Relaxed structures: I4/mmm TiAl3(001) on C2/c ZrMo2O8(001)

6 cells of TiAl3(001) on 2 of ZrMo2O8(001), with [100] along [010]; the film is strained by +2.9% and +0.3% in the plane and −0.6% along its normal. The learned potential PET-MAD placed the film on the substrate, for up to three pairs of terminations. DFT then relaxed up to 6 Å on each side of the interface, with the rest of the substrate held and the rest of the film rigid, and the same atoms of each slab alone.

The interface (54 Al, 24 Mo, 96 O, 18 Ti and 12 Zr atoms), relaxed in r2SCAN+rVV10:
204
Lattice="-4.4336 6.481 0 -9.4739 -6.481 0 0 0 43.2" pbc="T T F"
O -9.433 0.001 6.697
O -2.479 0.001 6.697
O -9.348 -5.004 6.865
O -6.828 1.477 6.865
O -7.903 -2.4 7.483
O -5.383 4.081 7.483
O -10.571 -2.638 7.649
O -8.051 3.843 7.649
O -12.391 -0.728 7.668
O -5.437 -0.728 7.668
Zr -7.484 -0.339 7.933
Zr -0.531 -0.339 7.933
Mo -10.7 -0.066 7.944
Mo -3.746 -0.066 7.944
Mo -9.189 -3.576 7.964
Mo -6.668 2.905 7.964
O -11.105 1.538 8.322
O -4.151 1.538 8.322
O -9.337 -0.54 9.136
O -2.384 -0.54 9.136
O -9.823 -5.156 9.183
O -7.303 1.325 9.183
O -9.028 -3.113 9.916
O -6.508 3.368 9.916
O -7.055 -1.191 9.955
O -4.535 5.29 9.955
O -5.496 -3.438 10.552
O -2.976 3.043 10.552
O -11.223 -1.02 10.743
O -4.269 -1.019 10.743
Mo -9.787 -4.66 11.073
Mo -5.784 -1.879 11.11
Zr -9.119 -1.351 11.105
Zr -2.165 -1.351 11.105
Mo -7.267 1.822 11.073
Mo -3.264 4.602 11.11
O -8.637 0.741 11.37
O -1.683 0.741 11.37
O -8.481 -5.537 11.672
O -5.96 0.944 11.672
O -9.962 -3.148 12.16
O -7.441 3.333 12.16
O -7.47 -1.929 12.273
O -4.949 4.552 12.273
O -12.239 -2.04 13.048
O -5.286 -2.04 13.048
O -9.747 -0.821 13.161
O -2.794 -0.821 13.161
O -11.22 1.522 13.711
O -4.266 1.522 13.711
O -8.529 1.754 13.982
O -1.575 1.754 13.982
Zr -10.587 -2.677 14.238
Mo -6.989 -2.117 14.189
Zr -8.066 3.804 14.238
Mo -4.469 4.364 14.189
Mo -9.892 0.654 14.287
Mo -2.939 0.654 14.287
O -8.508 -2.989 14.493
O -5.988 3.492 14.493
O -7.318 -0.565 14.765
O -4.797 5.916 14.765
O -5.667 -2.787 15.314
O -3.147 3.694 15.314
O -10.582 -0.906 15.427
O -3.628 -0.906 15.427
O -9.893 1.17 16.203
O -2.94 1.17 16.203
O -10.375 -3.43 16.316
O -7.855 3.051 16.316
O -8.724 -5.652 16.865
O -6.204 0.829 16.865
O -7.533 -3.228 17.136
O -5.013 3.253 17.136
Mo -10.583 -0.39 17.343
Mo -3.629 -0.39 17.343
Mo -9.052 -4.1 17.441
Zr -5.455 -3.54 17.392
Mo -6.532 2.381 17.441
Zr -2.935 2.941 17.392
O -11.946 -1.49 17.648
O -4.992 -1.49 17.648
O -9.256 -1.258 17.919
O -2.302 -1.258 17.919
O -10.728 1.085 18.469
O -3.774 1.085 18.469
O -10.756 -4.177 18.581
O -8.236 2.304 18.581
O -8.572 -4.288 19.357
O -6.052 2.193 19.357
O -6.08 -3.069 19.47
O -3.56 3.412 19.47
O -4.97 5.765 19.944
O -7.605 -0.698 20.033
O -4.932 -0.472 20.294
O -11.772 -0.464 20.369
Mo -10.277 -4.384 20.498
Zr -4.369 1.564 20.53
Mo -7.773 2.226 20.467
Mo -6.29 -1.586 20.588
Zr -11.367 1.618 20.583
Mo -3.673 4.891 20.573
O -2.295 1.179 20.833
O -9.27 1.364 20.893
O -8.019 3.79 21.044
O -10.611 -2.862 21.158
O -8.985 -5.08 21.616
O -6.48 1.508 21.596
O -7.212 -3.043 21.71
O -4.418 3.272 21.736
O -3.767 5.389 22.444
O -6.147 -1.076 22.518
O -4.21 0.865 22.604
O -11.088 1.098 22.723
O -8.82 -0.952 23.213
O -6.369 4.866 23.27
Mo -7.517 -2.204 23.513
Zr -6.123 0.763 23.468
Mo -4.753 4.062 23.535
Zr -12.953 0.603 23.614
Mo -2.89 -0.036 23.653
O -1.288 0.936 23.823
Mo -9.664 0.656 23.89
O -8.452 -3.848 24.02
O -7.969 1.689 23.979
O -11.277 -0.787 24.3
O -5.996 -2.891 24.648
O -3.032 3.133 24.648
O -6.992 -0.62 24.884
O -4.613 0.051 24.882
O -5.597 2.396 24.878
O -4.276 5.432 24.943
Al -11.023 -2.398 24.965
Ti -2.062 1.552 25.558
Ti -8.76 -3.624 25.887
Ti -5.403 -1.468 25.911
Ti -7.608 2.254 25.854
Ti -4.561 3.831 26.045
Al -5.926 -4.002 26.124
Al -2.668 -1.418 26.122
Ti -10.747 -0.004 26.079
Al -8.227 -0.846 26.159
Al -4.907 1.253 26.264
Al -13.581 0.151 26.398
Al -4.35 -2.942 28.146
Al -7.033 -2.384 28.133
Al -12.338 -1.382 28.149
Al -6.535 0.301 28.145
Al -7.463 -5.07 28.206
Al -10.203 -4.538 28.165
Al -9.727 -1.847 28.165
Al -3.879 -0.283 28.235
Al -9.191 0.869 28.186
Al -3.397 2.422 28.18
Al -6.111 2.99 28.21
Al -5.599 5.661 28.29
Ti -11.286 -2.935 30.235
Ti -9.066 -6.173 30.254
Ti -5.912 -4.012 30.271
Al -8.601 -3.467 30.276
Ti -2.762 -1.864 30.253
Al -5.444 -1.335 30.289
Ti -8.108 -0.772 30.251
Al -10.809 -0.239 30.293
Al -2.277 0.847 30.293
Ti -4.967 1.353 30.261
Al -7.657 1.92 30.282
Al -4.492 4.066 30.289
Al -7.487 -5.102 32.373
Al -10.177 -4.561 32.387
Al -4.33 -2.942 32.373
Al -7.019 -2.4 32.387
Al -9.704 -1.862 32.373
Al -12.394 -1.32 32.387
Al -1.172 -0.782 32.373
Al -3.861 -0.24 32.387
Al -6.546 0.299 32.373
Al -9.236 0.84 32.387
Al -3.388 2.459 32.373
Al -6.078 3.001 32.387
Al -9.068 -6.182 34.449
Al -5.91 -4.021 34.449
Al -11.285 -2.941 34.449
Al -2.752 -1.861 34.449
Al -8.127 -0.781 34.449
Al -4.969 1.379 34.449
Ti -8.597 -3.483 34.519
Ti -5.439 -1.323 34.519
Ti -10.814 -0.243 34.519
Ti -2.281 0.837 34.519
Ti -7.656 1.917 34.519
Ti -4.498 4.078 34.519
Al -7.489 -5.098 36.53
Al -10.177 -4.56 36.529
Al -4.332 -2.938 36.53
Al -7.019 -2.4 36.529
Al -9.706 -1.858 36.53
Al -12.394 -1.32 36.529
Al -1.173 -0.778 36.53
Al -3.861 -0.24 36.529
Al -6.548 0.302 36.53
Al -9.236 0.841 36.529
Al -3.39 2.463 36.53
Al -6.078 3.001 36.529

The strained slab of I4/mmm TiAl3(001) alone (54 Al and 18 Ti atoms), relaxed in r2SCAN+rVV10:
72
Lattice="-4.4336 6.481 0 -9.4739 -6.481 0 0 0 24" pbc="T T F"
Al -9.1 -6.125 6.739
Al -5.943 -3.963 6.741
Al -11.318 -2.883 6.739
Al -2.785 -1.803 6.74
Al -8.159 -0.723 6.74
Al -5.002 1.437 6.74
Ti -8.631 -3.424 6.8
Ti -5.472 -1.263 6.8
Ti -10.846 -0.182 6.8
Ti -2.314 0.898 6.8
Ti -7.689 1.978 6.8
Ti -4.531 4.137 6.8
Al -7.522 -5.043 8.884
Al -10.209 -4.503 8.873
Al -4.364 -2.883 8.884
Al -7.051 -2.343 8.874
Al -9.739 -1.803 8.884
Al -12.426 -1.263 8.873
Al -1.206 -0.723 8.884
Al -3.893 -0.182 8.873
Al -6.581 0.358 8.884
Al -9.268 0.898 8.874
Al -3.423 2.518 8.884
Al -6.11 3.058 8.873
Ti -9.1 -6.123 11.03
Ti -5.943 -3.963 11.03
Al -8.63 -3.423 10.985
Ti -11.317 -2.883 11.03
Ti -2.785 -1.803 11.029
Al -5.472 -1.263 10.985
Ti -8.159 -0.723 11.029
Al -10.847 -0.182 10.985
Al -2.314 0.898 10.985
Ti -5.001 1.438 11.03
Al -7.689 1.978 10.985
Al -4.531 4.138 10.985
Al -7.52 -5.044 13.122
Al -10.21 -4.502 13.136
Al -4.362 -2.883 13.122
Al -7.052 -2.341 13.136
Al -9.737 -1.803 13.122
Al -12.427 -1.261 13.136
Al -1.204 -0.723 13.122
Al -3.894 -0.181 13.136
Al -6.579 0.357 13.122
Al -9.269 0.899 13.136
Al -3.421 2.518 13.122
Al -6.111 3.059 13.136
Al -9.101 -6.123 15.198
Al -5.943 -3.963 15.198
Al -11.318 -2.882 15.198
Al -2.785 -1.802 15.198
Al -8.16 -0.722 15.198
Al -5.002 1.438 15.198
Ti -8.63 -3.425 15.268
Ti -5.472 -1.264 15.268
Ti -10.847 -0.184 15.268
Ti -2.314 0.896 15.268
Ti -7.689 1.976 15.268
Ti -4.531 4.137 15.268
Al -7.522 -5.04 17.279
Al -10.21 -4.502 17.279
Al -4.364 -2.879 17.279
Al -7.052 -2.341 17.279
Al -9.739 -1.799 17.279
Al -12.427 -1.261 17.279
Al -1.206 -0.719 17.279
Al -3.894 -0.181 17.279
Al -6.581 0.361 17.279
Al -9.269 0.899 17.279
Al -3.423 2.522 17.279
Al -6.111 3.06 17.279

The interface (54 Al, 24 Mo, 96 O, 18 Ti and 12 Zr atoms), relaxed in r2SCAN+rVV10:
204
Lattice="-4.4336 6.481 0 -9.4739 -6.481 0 0 0 43.2" pbc="T T F"
O -9.433 0.001 6.562
O -2.479 0.001 6.562
O -9.348 -5.004 6.731
O -6.828 1.477 6.731
O -7.903 -2.4 7.348
O -5.383 4.081 7.348
O -10.571 -2.638 7.514
O -12.391 -0.728 7.533
O -5.437 -0.728 7.533
O -8.051 3.843 7.514
Mo -9.189 -3.576 7.83
Zr -7.484 -0.339 7.798
Zr -0.531 -0.339 7.798
Mo -10.7 -0.066 7.809
Mo -3.746 -0.066 7.809
Mo -6.668 2.905 7.83
O -11.105 1.538 8.187
O -4.151 1.538 8.187
O -9.823 -5.156 9.048
O -9.337 -0.54 9.001
O -2.384 -0.54 9.001
O -7.303 1.325 9.048
O -9.028 -3.113 9.782
O -7.055 -1.191 9.82
O -6.508 3.368 9.782
O -4.535 5.29 9.82
O -5.496 -3.438 10.417
O -2.976 3.043 10.417
O -11.223 -1.02 10.608
O -4.269 -1.019 10.608
Mo -9.787 -4.66 10.938
Mo -7.267 1.822 10.938
Mo -5.784 -1.879 10.975
Zr -9.119 -1.351 10.97
Zr -2.165 -1.351 10.97
Mo -3.264 4.602 10.975
O -8.637 0.741 11.236
O -1.683 0.741 11.236
O -8.481 -5.537 11.537
O -5.96 0.944 11.537
O -9.962 -3.148 12.025
O -7.441 3.333 12.025
O -7.47 -1.929 12.138
O -4.949 4.552 12.138
O -12.239 -2.04 12.914
O -5.286 -2.04 12.914
O -9.747 -0.821 13.026
O -2.794 -0.821 13.026
O -11.22 1.522 13.576
O -4.266 1.522 13.576
O -8.529 1.754 13.847
O -1.575 1.754 13.847
Zr -10.587 -2.677 14.103
Mo -6.989 -2.117 14.054
Zr -8.066 3.804 14.103
Mo -4.469 4.364 14.054
Mo -9.892 0.654 14.152
Mo -2.939 0.654 14.152
O -8.508 -2.989 14.359
O -5.988 3.492 14.359
O -7.318 -0.565 14.63
O -4.797 5.916 14.63
O -5.667 -2.787 15.18
O -3.147 3.694 15.18
O -10.582 -0.906 15.293
O -3.628 -0.906 15.293
O -9.893 1.17 16.068
O -2.94 1.17 16.068
O -10.375 -3.43 16.181
O -7.855 3.051 16.181
O -8.724 -5.652 16.73
O -6.204 0.829 16.73
O -7.533 -3.228 17.002
O -5.013 3.253 17.002
Mo -10.583 -0.39 17.208
Mo -3.629 -0.39 17.208
Mo -9.052 -4.1 17.306
Zr -5.455 -3.54 17.257
Mo -6.532 2.381 17.306
Zr -2.935 2.941 17.257
O -11.946 -1.49 17.513
O -4.992 -1.49 17.513
O -9.256 -1.258 17.784
O -2.302 -1.258 17.784
O -10.728 1.085 18.334
O -3.774 1.085 18.334
O -10.756 -4.177 18.447
O -8.236 2.304 18.447
O -8.572 -4.288 19.222
O -6.052 2.193 19.222
O -6.08 -3.069 19.335
O -3.56 3.412 19.335
O -7.622 -0.707 19.863
O -5.187 5.626 20.02
O -11.95 -0.456 20.08
O -4.964 -0.459 20.203
Mo -7.738 2.313 20.335
Mo -10.282 -4.312 20.351
Zr -11.325 1.535 20.416
Zr -4.373 1.548 20.412
Mo -6.324 -1.59 20.453
Mo -3.76 4.849 20.454
O -2.313 1.282 20.686
O -9.231 1.435 20.855
O -7.953 3.88 20.909
O -10.579 -2.765 20.957
O -9.041 -5.052 21.506
O -7.218 -3.101 21.515
O -6.457 1.55 21.527
O -4.329 3.223 21.665
O -13.068 -1.203 22.37
O -6.306 -1.098 22.408
O -11.2 0.77 22.353
O -4.154 0.748 22.576
O -8.886 -1.081 23.204
Mo -7.66 -2.516 23.298
O -1.304 0.298 23.313
Zr -6.157 0.69 23.3
Zr -12.994 0.61 23.399
Mo -3.815 3.737 23.528
Mo -2.944 -0.176 23.713
Mo -9.741 0.592 23.713
O -6.198 -3.938 24.177
O -8.829 -3.836 24.154
O -2.972 -1.936 24.219
O -7.906 1.374 24.189
O -2.307 3.164 24.186
O -11.414 -0.318 24.444
O -5.206 2.543 24.687
O -7.122 -1.559 24.919
O -4.91 -0.146 24.867
O -4.323 5.117 24.901
Al -10.534 2.291 25.939
Al -8.992 -3.96 25.973
Al -3.018 -2.036 26.044
Al -5.7 -1.382 26.043
Al -7.935 1.628 26.022
Al -11.53 -3.24 26.072
Al -8.408 -0.975 26.095
Al -10.975 -0.407 26.142
Al -5.061 1.248 26.084
Al -4.835 3.824 26.12
Al -2.394 0.654 26.2
Al -13.826 -0.048 26.25
Ti -4.59 -3.111 27.906
Ti -9.944 -2.133 27.955
Ti -6.805 0.131 28.044
Ti -12.138 1.175 28.013
Al -7.27 -2.607 28.055
Al -12.631 -1.543 28.147
Ti -3.631 2.255 28.059
Al -6.341 2.776 28.143
Ti -5.896 5.43 28.113
Al -10.408 -4.812 28.224
Al -4.121 -0.429 28.158
Al -9.474 0.644 28.156
Al -10.582 2.258 30.149
Al -8.815 -3.696 30.172
Al -11.527 -3.156 30.175
Al -5.703 -1.529 30.169
Al -8.378 -1.005 30.155
Al -11.061 -0.459 30.176
Al -13.732 0.064 30.188
Al -2.545 0.607 30.207
Al -5.221 1.168 30.18
Al -7.9 1.696 30.185
Al -4.749 3.857 30.197
Al -7.458 4.392 30.175
Ti -10.423 -4.783 32.269
Ti -7.265 -2.623 32.269
Al -9.955 -2.082 32.332
Ti -12.64 -1.542 32.269
Ti -4.107 -0.462 32.269
Al -6.797 0.078 32.332
Ti -9.482 0.618 32.269
Al -12.172 1.159 32.332
Al -3.639 2.239 32.332
Ti -6.324 2.778 32.269
Al -9.014 3.319 32.332
Al -5.856 5.479 32.332
Al -8.846 -3.701 34.459
Al -11.534 -3.162 34.468
Al -5.688 -1.541 34.459
Al -8.376 -1.002 34.468
Al -11.063 -0.461 34.459
Al -13.751 0.078 34.468
Al -2.53 0.619 34.459
Al -5.218 1.159 34.468
Al -7.905 1.7 34.459
Al -10.593 2.239 34.468
Al -4.747 3.86 34.459
Al -7.435 4.399 34.468
Ti -9.956 -2.085 36.494
Ti -6.798 0.075 36.494
Ti -12.173 1.155 36.494
Ti -3.64 2.235 36.494
Ti -9.015 3.315 36.494
Ti -5.857 5.476 36.494
Al -10.426 -4.784 36.603
Al -7.268 -2.624 36.603
Al -12.643 -1.544 36.603
Al -4.11 -0.464 36.603
Al -9.485 0.616 36.603
Al -6.327 2.777 36.603

The strained slab of I4/mmm TiAl3(001) alone (54 Al and 18 Ti atoms), relaxed in r2SCAN+rVV10:
72
Lattice="-4.4336 6.481 0 -9.4739 -6.481 0 0 0 24" pbc="T T F"
Al -8.909 -3.743 6.731
Al -11.596 -3.203 6.732
Al -5.751 -1.583 6.731
Al -8.438 -1.043 6.732
Al -11.125 -0.503 6.731
Al -13.813 0.037 6.732
Al -2.593 0.577 6.731
Al -5.28 1.117 6.732
Al -7.967 1.658 6.731
Al -10.655 2.197 6.732
Al -4.809 3.818 6.731
Al -7.497 4.358 6.732
Ti -10.017 -2.123 8.707
Ti -6.859 0.037 8.707
Ti -12.234 1.117 8.707
Ti -3.701 2.197 8.707
Ti -9.076 3.278 8.707
Ti -5.918 5.438 8.707
Al -10.488 -4.824 8.819
Al -7.33 -2.663 8.819
Al -12.705 -1.583 8.819
Al -4.172 -0.503 8.819
Al -9.547 0.577 8.819
Al -6.389 2.738 8.819
Al -8.909 -3.743 10.858
Al -11.597 -3.203 10.851
Al -5.751 -1.583 10.858
Al -8.439 -1.043 10.851
Al -11.126 -0.503 10.858
Al -13.813 0.037 10.851
Al -2.593 0.577 10.858
Al -5.281 1.117 10.851
Al -7.968 1.657 10.858
Al -10.655 2.198 10.851
Al -4.81 3.818 10.858
Al -7.497 4.358 10.851
Ti -10.487 -4.824 12.947
Ti -7.329 -2.664 12.947
Ti -12.704 -1.583 12.947
Ti -4.171 -0.503 12.947
Ti -9.546 0.577 12.947
Ti -6.388 2.737 12.947
Al -10.019 -2.123 13.01
Al -6.861 0.037 13.01
Al -12.236 1.117 13.01
Al -3.703 2.198 13.01
Al -9.078 3.278 13.01
Al -5.92 5.438 13.01
Al -8.911 -3.742 15.137
Al -11.598 -3.203 15.146
Al -5.753 -1.582 15.137
Al -8.44 -1.043 15.146
Al -11.127 -0.502 15.137
Al -13.815 0.037 15.146
Al -2.595 0.578 15.137
Al -5.282 1.117 15.146
Al -7.969 1.659 15.137
Al -10.657 2.198 15.146
Al -4.811 3.819 15.137
Al -7.499 4.358 15.146
Ti -10.02 -2.126 17.173
Ti -6.862 0.034 17.173
Ti -12.237 1.114 17.173
Ti -3.704 2.194 17.173
Ti -9.079 3.274 17.173
Ti -5.921 5.435 17.173
Al -10.49 -4.825 17.281
Al -7.332 -2.665 17.281
Al -12.707 -1.585 17.281
Al -4.174 -0.505 17.281
Al -9.549 0.575 17.281
Al -6.391 2.736 17.281
